Tetragonal TiNi6Bi from first principles

TiNi6Bi was modelled from TiNi6Sb (P4/mmm; itself a constructed crystal) by replacing Sb by Bi.

How was it computed?
VASP relaxed the cell in r2SCAN, with PBE PAW potentials (Ti_sv, Ni, Bi_d), a 450 eV cutoff, Gaussian smearing of 0.1 eV. A copy was also relaxed with PBEsol (VASP) and the machine-learned potential MACE-MPA-0.

Computing times, on virtual CPUs of a shared AMD EPYC server
Method | k-points | One run
r2SCAN (VASP) | 10×10×5 | not given
r2SCAN (GPAW) | 10×10×5 | 3.9 min on 8 CPUs
PBEsol (VASP) | 10×10×5 | not given
TPSS (VASP) | 10×10×5 | not given
MACE-MPA-0 | n/a | under 1 s on 1 CPU
PBEsol+DMFT (w2dynamics) | 12×12×6 | not given
One run is the wall time to compute the 8-atom cell from scratch, at fixed geometry with those k-points, plus any analysis of its bands, orbitals and charges, which differs between methods. DMFT's k-points and times are for primitive cells, which can have fewer atoms, and one run covers its bands and all the iterations of its loop.

The properties listed below are for a state with no moment on Ni. The density of states is a broadened average over interpolated bands, and can be 20% or more from the value at the Fermi level itself.

Where are the atoms?
data_TiNi6Bi
_symmetry_space_group_name_H-M 'P4/mmm'
_symmetry_Int_Tables_number 123
_cell_length_a 3.693
_cell_length_b 3.693
_cell_length_c 7.342
_cell_angle_alpha 90
_cell_angle_beta 90
_cell_angle_gamma 90
loop_
_atom_site_label
_atom_site_fract_x
_atom_site_fract_y
_atom_site_fract_z
Ti1 0 0 0
Ni1 0.5 0.5 0
Ni2 0.5 0.5 0.5
Ni3 0 0.5 0.2312
Bi1 0 0 0.5

What does the calculation predict?
Property | r2SCAN | PBEsol | MACE-MPA-0
Formation energy (eV/atom) | −0.118 | −0.189 | −0.164
Volume per atom (Å³) | 12.52 | 12.34 | 12.86
Bulk modulus (GPa) | n/a | n/a | 159
Density of states at E_F (states/eV per atom) | 0.52 | 0.53 | n/a
Highest phonon at Γ (cm⁻¹) | n/a | 287 | 270

It has no band gap in r2SCAN, and the states at the Fermi level are mainly Ni d. Dynamical mean-field theory (PBEsol+DMFT in w2dynamics; U = 8.5 eV and J = 0.93 eV on Ni d; U = 3.7 eV and J = 0.57 eV on Ti d) describes the paramagnet at 600 K. Such results depend on U and J. The paramagnet is a Fermi liquid. It has a mass enhancement of 1.4 and no large unscreened d moment.

What is known of its stability?
At 0 K, PBEsol finds no imaginary vibration at the zone centre.